Relaxed structures: P21 HfZrO4(001) [ferroelectric hafnia (100)] on Cmcm MgTi2O5(110)

2 cells of HfZrO4(001) on 1 of MgTi2O5(110), with [010] along [1-10]; the film is strained by +2.7% and −1.1% in the plane and −0.1% along its normal. The learned potential PET-MAD placed the film on the substrate, for up to three pairs of terminations. DFT then relaxed up to 6 Å on each side of the interface, with the rest of the substrate held and the rest of the film rigid, and the same atoms of each slab alone.

The interface (16 Hf, 12 Mg, 124 O, 24 Ti and 16 Zr atoms), relaxed in r2SCAN+rVV10:
192
Lattice="5.1989 0 0 0 9.9689 0 0 0 56" pbc="T T F"
O 4.044 5.537 7.481
O 4.047 9.415 7.48
O 4.894 2.494 7.699
Mg 4.967 7.478 7.88
O 1.189 6.104 8.134
O 1.191 8.848 8.136
Ti 0.211 0.69 8.157
Ti 0.207 4.295 8.157
O 1.949 1.106 8.677
O 1.949 3.879 8.678
Ti 2.766 5.635 8.862
Ti 2.769 9.317 8.863
Mg 3.236 2.493 9.214
O 3.503 7.477 9.258
O 4.423 0.698 9.666
O 4.423 4.286 9.667
O 2.526 5.578 10.891
O 2.528 9.375 10.891
O 3.365 2.493 11.256
Mg 3.559 7.476 11.285
Ti 4.138 0.663 11.592
Ti 4.139 4.322 11.593
O 4.936 6.112 11.831
O 4.938 8.839 11.833
O 0.565 1.126 12.226
O 0.565 3.857 12.229
Ti 1.365 5.651 12.462
Ti 1.365 9.302 12.462
Mg 1.938 2.492 12.683
O 2.133 7.477 12.758
O 3 0.623 13.091
O 3 4.362 13.091
O 1.176 5.607 14.388
O 1.176 9.346 14.388
O 2.043 2.492 14.722
Mg 2.237 7.477 14.797
Ti 2.811 0.666 15.017
Ti 2.811 4.318 15.017
O 3.592 6.117 15.318
O 3.592 8.836 15.318
O 4.443 1.132 15.645
O 4.443 3.852 15.645
Ti 0.025 5.651 15.945
Ti 0.025 9.302 15.945
Mg 0.599 2.492 16.166
O 0.794 7.477 16.241
O 1.66 0.623 16.574
O 1.66 4.362 16.574
O 5.036 5.607 17.872
O 5.036 9.346 17.872
O 0.704 2.492 18.205
Mg 0.898 7.477 18.28
Ti 1.472 0.666 18.5
Ti 1.472 4.318 18.5
O 2.253 6.117 18.8
O 2.253 8.836 18.8
O 3.104 1.132 19.128
O 3.104 3.852 19.128
Ti 3.885 5.651 19.428
Ti 3.885 9.302 19.428
Mg 4.459 2.492 19.649
O 4.653 7.477 19.724
O 0.321 0.623 20.057
O 0.321 4.362 20.057
O 3.697 5.607 21.355
O 3.697 9.346 21.355
O 4.563 2.492 21.688
Mg 4.758 7.477 21.763
Ti 0.124 0.68 21.992
Ti 0.144 4.304 21.985
O 0.927 6.114 22.27
O 0.906 8.847 22.292
O 1.759 1.144 22.595
O 1.779 3.846 22.582
Ti 2.548 5.651 22.883
Ti 2.536 9.322 22.894
Mg 3.134 2.502 23.147
O 3.277 7.459 23.23
O 4.17 0.673 23.542
O 4.222 4.341 23.538
O 2.348 5.438 24.831
O 2.362 9.406 24.793
O 3.22 2.59 25.212
Mg 3.459 7.489 25.272
Ti 3.975 0.655 25.493
Ti 3.928 4.416 25.465
O 4.877 6.09 25.462
O 4.749 8.893 25.719
O 0.419 1.193 26.003
Ti 1.23 9.339 26.334
Ti 1.202 5.759 26.382
Mg 1.809 2.49 26.528
O 0.275 3.792 26.495
O 1.786 7.497 26.488
O 2.787 0.542 27.042
O 3.112 4.915 27.187
O 0.768 5.535 28.207
O 0.816 9.566 28.184
O 2.913 2.685 28.273
O 3.699 7.407 28.261
Hf 4.609 3.754 28.484
Hf 2.098 1.052 29.129
Hf 2.48 6.132 29.195
O 0.372 2.231 29.385
Hf 4.817 8.497 29.37
O 3.875 4.82 30.075
O 1.137 7.404 30.135
O 3.474 9.806 30.125
O 1.342 4.934 30.634
O 0.925 9.956 30.684
O 2.98 2.142 30.882
O 3.61 7.311 30.89
Zr 4.758 1.219 31.513
Zr 5.104 6.016 31.573
Zr 2.242 8.696 31.837
Zr 2.367 3.755 31.873
O 0.442 2.823 32.331
O 0.578 7.686 32.538
O 3.641 0.108 32.853
O 3.691 5.11 32.867
O 1.061 0.099 33.202
O 1.079 5.059 33.202
O 3.104 2.748 33.639
O 3.104 7.733 33.639
Hf 4.947 3.751 34.166
Hf 4.947 8.736 34.166
Hf 2.353 1.076 34.512
Hf 2.353 6.06 34.512
O 0.514 2.091 35.037
O 0.514 7.076 35.037
O 3.663 4.717 35.542
O 3.663 9.701 35.542
O 1.065 4.724 35.733
O 1.065 9.709 35.733
O 3.098 2.075 36.248
O 3.098 7.059 36.248
Zr 4.962 1.087 36.79
Zr 4.962 6.072 36.79
Zr 2.361 3.748 37.129
Zr 2.361 8.733 37.129
O 0.477 2.779 37.663
O 0.477 7.763 37.663
O 3.651 0.12 38.185
O 3.651 5.104 38.185
O 1.054 0.126 38.379
O 1.054 5.11 38.379
O 3.104 2.747 38.88
O 3.104 7.732 38.88
Hf 4.947 3.75 39.407
Hf 4.947 8.735 39.407
Hf 2.353 1.075 39.753
Hf 2.353 6.059 39.753
O 0.514 2.09 40.278
O 0.514 7.075 40.278
O 3.663 4.716 40.783
O 3.663 9.7 40.783
O 1.065 4.723 40.974
O 1.065 9.707 40.974
O 3.098 2.073 41.488
O 3.098 7.058 41.488
Zr 4.962 1.086 42.031
Zr 4.962 6.07 42.031
Zr 2.361 3.747 42.369
Zr 2.361 8.732 42.369
O 0.477 2.778 42.904
O 0.477 7.762 42.904
O 3.645 0.106 43.366
O 3.645 5.091 43.366
O 1.053 0.111 43.708
O 1.053 5.095 43.708
O 3.162 2.716 44.101
O 3.162 7.7 44.101
Hf 4.916 3.742 44.669
Hf 4.916 8.726 44.669
Hf 2.344 1.115 45.005
Hf 2.344 6.099 45.005
O 0.663 2.229 45.596
O 0.663 7.213 45.596
O 3.659 4.798 45.915
O 3.659 9.782 45.915
O 1.077 4.845 46.465
O 1.077 9.83 46.465
O 3.314 2.203 46.72
O 3.314 7.187 46.72
Zr 4.908 1.146 47.408
Zr 4.908 6.13 47.408
Zr 2.372 3.718 47.572
Zr 2.372 8.702 47.572
O 0.936 2.443 48.332
O 0.936 7.428 48.332
O 3.691 4.88 48.512
O 3.691 9.864 48.512

The strained slab of P21 HfZrO4(001) [ferroelectric hafnia (100)] alone (16 Hf, 64 O and 16 Zr atoms), relaxed in r2SCAN+rVV10:
96
Lattice="5.1989 0 0 0 9.9689 0 0 0 33.6" pbc="T T F"
O 1.134 4.916 6.569
O 1.133 9.9 6.569
O 3.576 2.454 6.78
O 3.577 7.438 6.78
Hf 5.014 3.744 7.479
Hf 5.014 8.728 7.479
Hf 2.334 1.166 7.676
Hf 2.334 6.15 7.676
O 0.76 2.26 8.35
O 0.761 7.245 8.351
O 3.701 4.831 8.571
O 3.701 9.816 8.57
O 1.075 4.835 9.138
O 1.074 9.82 9.138
O 3.221 2.176 9.487
O 3.222 7.16 9.487
Zr 4.948 1.118 10.076
Zr 4.949 6.103 10.076
Zr 2.313 3.731 10.383
Zr 2.312 8.716 10.383
O 0.515 2.76 10.967
O 0.515 7.744 10.967
O 3.639 0.098 11.382
O 3.64 5.083 11.382
O 1.028 0.123 11.711
O 1.028 5.107 11.711
O 3.086 2.751 12.166
O 3.086 7.735 12.166
Hf 4.929 3.754 12.693
Hf 4.929 8.738 12.693
Hf 2.335 1.078 13.039
Hf 2.335 6.062 13.039
O 0.496 2.094 13.564
O 0.496 7.078 13.564
O 3.645 4.719 14.069
O 3.645 9.704 14.069
O 1.047 4.726 14.26
O 1.047 9.711 14.26
O 3.08 2.077 14.774
O 3.08 7.061 14.774
Zr 4.944 1.089 15.317
Zr 4.944 6.074 15.317
Zr 2.342 3.751 15.655
Zr 2.342 8.735 15.655
O 0.458 2.781 16.189
O 0.458 7.765 16.189
O 3.633 0.122 16.711
O 3.633 5.106 16.711
O 1.035 0.128 16.905
O 1.035 5.112 16.905
O 3.086 2.749 17.407
O 3.086 7.734 17.407
Hf 4.929 3.752 17.933
Hf 4.929 8.737 17.933
Hf 2.335 1.077 18.279
Hf 2.335 6.061 18.279
O 0.496 2.092 18.805
O 0.496 7.077 18.805
O 3.645 4.718 19.31
O 3.645 9.703 19.31
O 1.047 4.725 19.501
O 1.047 9.71 19.501
O 3.08 2.076 20.015
O 3.08 7.06 20.015
Zr 4.944 1.088 20.558
Zr 4.944 6.073 20.558
Zr 2.342 3.749 20.896
Zr 2.342 8.734 20.896
O 0.458 2.78 21.43
O 0.458 7.764 21.43
O 3.626 0.109 21.892
O 3.626 5.093 21.892
O 1.034 0.113 22.235
O 1.034 5.097 22.235
O 3.143 2.718 22.627
O 3.143 7.702 22.627
Hf 4.898 3.744 23.195
Hf 4.898 8.728 23.195
Hf 2.326 1.117 23.531
Hf 2.326 6.102 23.531
O 0.644 2.231 24.122
O 0.644 7.215 24.122
O 3.64 4.8 24.442
O 3.64 9.784 24.442
O 1.059 4.848 24.992
O 1.059 9.832 24.992
O 3.295 2.205 25.246
O 3.295 7.189 25.246
Zr 4.89 1.148 25.935
Zr 4.89 6.132 25.935
Zr 2.354 3.72 26.098
Zr 2.354 8.704 26.098
O 0.918 2.445 26.859
O 0.918 7.43 26.859
O 3.672 4.882 27.038
O 3.672 9.867 27.038

The interface (16 Hf, 12 Mg, 124 O, 24 Ti and 16 Zr atoms), relaxed in r2SCAN+rVV10:
192
Lattice="5.1989 0 0 0 9.9689 0 0 0 56" pbc="T T F"
O 4.044 5.537 7.462
O 4.047 9.415 7.461
O 4.894 2.494 7.68
Mg 4.967 7.478 7.861
Ti 0.211 0.69 8.138
Ti 0.207 4.295 8.138
O 1.189 6.104 8.115
O 1.191 8.848 8.118
O 1.949 1.106 8.658
O 1.949 3.879 8.659
Ti 2.766 5.635 8.843
Ti 2.769 9.317 8.844
Mg 3.236 2.493 9.195
O 3.503 7.477 9.239
O 4.423 0.698 9.647
O 4.423 4.286 9.648
O 2.526 5.578 10.872
O 2.528 9.375 10.873
O 3.365 2.493 11.238
Mg 3.559 7.476 11.266
Ti 4.138 0.663 11.574
Ti 4.139 4.322 11.575
O 4.936 6.112 11.812
O 4.938 8.839 11.814
O 0.565 1.126 12.207
O 0.565 3.857 12.21
Ti 1.365 5.651 12.443
Ti 1.365 9.302 12.443
Mg 1.938 2.492 12.664
O 2.133 7.477 12.738
O 3 0.623 13.072
O 3 4.362 13.072
O 1.176 5.607 14.37
O 1.176 9.346 14.37
O 2.043 2.492 14.703
Mg 2.237 7.477 14.778
Ti 2.811 0.666 14.998
Ti 2.811 4.318 14.998
O 3.592 6.117 15.298
O 3.592 8.836 15.298
O 4.443 1.132 15.626
O 4.443 3.852 15.626
Ti 0.025 5.651 15.926
Ti 0.025 9.302 15.926
Mg 0.599 2.492 16.147
O 0.794 7.477 16.222
O 1.66 0.623 16.555
O 1.66 4.362 16.555
O 5.036 5.607 17.853
O 5.036 9.346 17.853
O 0.704 2.492 18.186
Mg 0.898 7.477 18.261
Ti 1.472 0.666 18.481
Ti 1.472 4.318 18.481
O 2.253 6.117 18.782
O 2.253 8.836 18.782
O 3.104 1.132 19.109
O 3.104 3.852 19.109
Ti 3.885 5.651 19.409
Ti 3.885 9.302 19.409
Mg 4.459 2.492 19.63
O 4.653 7.477 19.705
O 0.321 0.623 20.038
O 0.321 4.362 20.038
O 3.697 5.607 21.336
O 3.697 9.346 21.336
O 4.563 2.492 21.669
Mg 4.758 7.477 21.744
Ti 0.141 0.68 21.965
Ti 0.125 4.303 21.974
O 0.907 6.106 22.274
O 0.925 8.839 22.251
O 1.777 1.139 22.562
O 1.761 3.84 22.576
Ti 2.537 5.63 22.875
Ti 2.546 9.306 22.863
Mg 3.136 2.483 23.129
O 3.276 7.49 23.208
O 4.22 0.645 23.517
O 4.176 4.313 23.528
O 2.358 5.538 24.778
O 2.343 9.512 24.804
O 3.221 2.4 25.195
Mg 3.459 7.462 25.239
Ti 3.928 0.566 25.447
Ti 3.97 4.328 25.484
O 4.873 8.862 25.451
O 4.75 6.062 25.71
O 0.411 3.793 26.022
Ti 1.232 5.615 26.324
Ti 1.204 9.194 26.366
O 0.269 1.186 26.483
Mg 1.803 2.484 26.505
O 1.79 7.456 26.457
O 2.791 4.436 27.03
O 3.085 0.093 27.143
O 0.826 5.424 28.186
O 0.732 9.391 28.194
O 2.825 2.275 28.286
O 3.638 7.549 28.281
Zr 4.576 1.234 28.493
Zr 2.054 3.933 29.144
Zr 2.423 8.823 29.233
O 0.272 2.799 29.438
Zr 4.777 6.459 29.375
O 3.858 0.142 30.076
O 3.433 5.14 30.157
O 1.073 7.566 30.196
O 1.284 0.086 30.661
O 0.887 5.011 30.724
O 2.957 2.808 30.899
O 3.557 7.64 30.937
Hf 4.69 3.773 31.492
Hf 5.044 8.949 31.591
Hf 2.277 1.255 31.925
Hf 2.184 6.269 31.875
O 0.424 2.23 32.367
O 0.55 7.323 32.581
O 3.609 4.886 32.841
O 3.635 9.87 32.853
O 1.039 4.944 33.235
O 1.013 9.923 33.216
O 3.03 2.24 33.659
O 3.03 7.225 33.659
Zr 4.894 1.253 34.201
Zr 4.894 6.237 34.201
Zr 2.293 3.914 34.539
Zr 2.293 8.899 34.539
O 0.409 2.945 35.074
O 0.409 7.929 35.074
O 3.583 0.285 35.596
O 3.583 5.27 35.596
O 0.986 0.292 35.79
O 0.986 5.276 35.79
O 3.037 2.913 36.291
O 3.037 7.898 36.291
Hf 4.88 3.916 36.818
Hf 4.88 8.901 36.818
Hf 2.286 1.24 37.164
Hf 2.286 6.225 37.164
O 0.447 2.256 37.689
O 0.447 7.241 37.689
O 3.595 4.882 38.194
O 3.595 9.866 38.194
O 0.998 4.889 38.385
O 0.998 9.873 38.385
O 3.03 2.239 38.899
O 3.03 7.224 38.899
Zr 4.894 1.252 39.442
Zr 4.894 6.236 39.442
Zr 2.293 3.913 39.78
Zr 2.293 8.898 39.78
O 0.409 2.943 40.315
O 0.409 7.928 40.315
O 3.583 0.284 40.837
O 3.583 5.269 40.837
O 0.986 0.29 41.031
O 0.986 5.275 41.031
O 3.037 2.912 41.532
O 3.037 7.896 41.532
Hf 4.88 3.915 42.059
Hf 4.88 8.899 42.059
Hf 2.286 1.239 42.404
Hf 2.286 6.224 42.404
O 0.447 2.255 42.93
O 0.447 7.239 42.93
O 3.581 4.882 43.385
O 3.581 9.866 43.385
O 0.992 4.905 43.716
O 0.992 9.89 43.716
O 3.08 2.249 44.128
O 3.08 7.234 44.128
Zr 4.867 1.272 44.716
Zr 4.867 6.256 44.716
Zr 2.3 3.885 45.018
Zr 2.3 8.869 45.018
O 0.589 2.815 45.625
O 0.589 7.799 45.625
O 3.63 0.16 45.954
O 3.63 5.145 45.954
O 1.043 0.173 46.528
O 1.043 5.157 46.528
O 3.306 2.742 46.752
O 3.306 7.726 46.752
Hf 4.872 3.844 47.424
Hf 4.872 8.828 47.424
Hf 2.341 1.271 47.625
Hf 2.341 6.255 47.625
O 0.922 2.559 48.34
O 0.922 7.543 48.34
O 3.666 0.091 48.531
O 3.666 5.075 48.531

The strained slab of P21 HfZrO4(001) [ferroelectric hafnia (100)] alone (16 Hf, 64 O and 16 Zr atoms), relaxed in r2SCAN+rVV10:
96
Lattice="5.1989 0 0 0 9.9689 0 0 0 33.6" pbc="T T F"
O 1.04 0.121 6.569
O 1.041 5.106 6.568
O 3.47 2.553 6.758
O 3.471 7.539 6.758
Zr 4.92 1.28 7.499
Zr 4.92 6.265 7.499
Zr 2.249 3.853 7.67
Zr 2.249 8.838 7.67
O 0.651 2.796 8.363
O 0.651 7.78 8.364
O 3.629 0.15 8.602
O 3.63 5.134 8.6
O 1.002 0.199 9.162
O 1.003 5.184 9.162
O 3.188 2.779 9.488
O 3.189 7.763 9.488
Hf 4.879 3.888 10.068
Hf 4.879 8.872 10.068
Hf 2.246 1.267 10.409
Hf 2.246 6.251 10.41
O 0.488 2.281 10.978
O 0.488 7.266 10.979
O 3.583 4.898 11.365
O 3.583 9.882 11.366
O 0.971 4.893 11.71
O 0.971 9.878 11.71
O 3.011 2.236 12.165
O 3.011 7.221 12.165
Zr 4.875 1.249 12.708
Zr 4.875 6.233 12.708
Zr 2.274 3.91 13.046
Zr 2.274 8.895 13.046
O 0.39 2.941 13.581
O 0.39 7.925 13.581
O 3.565 0.281 14.103
O 3.565 5.266 14.103
O 0.967 0.287 14.297
O 0.967 5.272 14.297
O 3.018 2.909 14.798
O 3.018 7.894 14.798
Hf 4.861 3.912 15.325
Hf 4.861 8.896 15.325
Hf 2.267 1.236 15.671
Hf 2.267 6.221 15.671
O 0.428 2.252 16.196
O 0.428 7.237 16.196
O 3.576 4.878 16.701
O 3.576 9.862 16.701
O 0.979 4.885 16.892
O 0.979 9.869 16.892
O 3.011 2.235 17.406
O 3.011 7.22 17.406
Zr 4.875 1.248 17.949
Zr 4.875 6.232 17.949
Zr 2.274 3.909 18.287
Zr 2.274 8.893 18.287
O 0.39 2.939 18.821
O 0.39 7.924 18.821
O 3.565 0.28 19.343
O 3.565 5.265 19.343
O 0.967 0.286 19.538
O 0.967 5.271 19.538
O 3.018 2.908 20.039
O 3.018 7.892 20.039
Hf 4.861 3.911 20.565
Hf 4.861 8.895 20.565
Hf 2.267 1.235 20.911
Hf 2.267 6.22 20.911
O 0.428 2.251 21.437
O 0.428 7.235 21.437
O 3.562 4.878 21.892
O 3.562 9.862 21.892
O 0.974 4.901 22.223
O 0.974 9.886 22.223
O 3.061 2.245 22.635
O 3.061 7.23 22.635
Zr 4.848 1.268 23.223
Zr 4.848 6.252 23.223
Zr 2.281 3.881 23.525
Zr 2.281 8.865 23.525
O 0.57 2.811 24.132
O 0.57 7.795 24.132
O 3.611 0.156 24.461
O 3.611 5.141 24.461
O 1.024 0.169 25.035
O 1.024 5.153 25.035
O 3.287 2.738 25.259
O 3.287 7.722 25.259
Hf 4.853 3.84 25.93
Hf 4.853 8.824 25.93
Hf 2.323 1.267 26.132
Hf 2.323 6.251 26.132
O 0.903 2.555 26.847
O 0.903 7.539 26.847
O 3.647 0.087 27.038
O 3.647 5.071 27.038
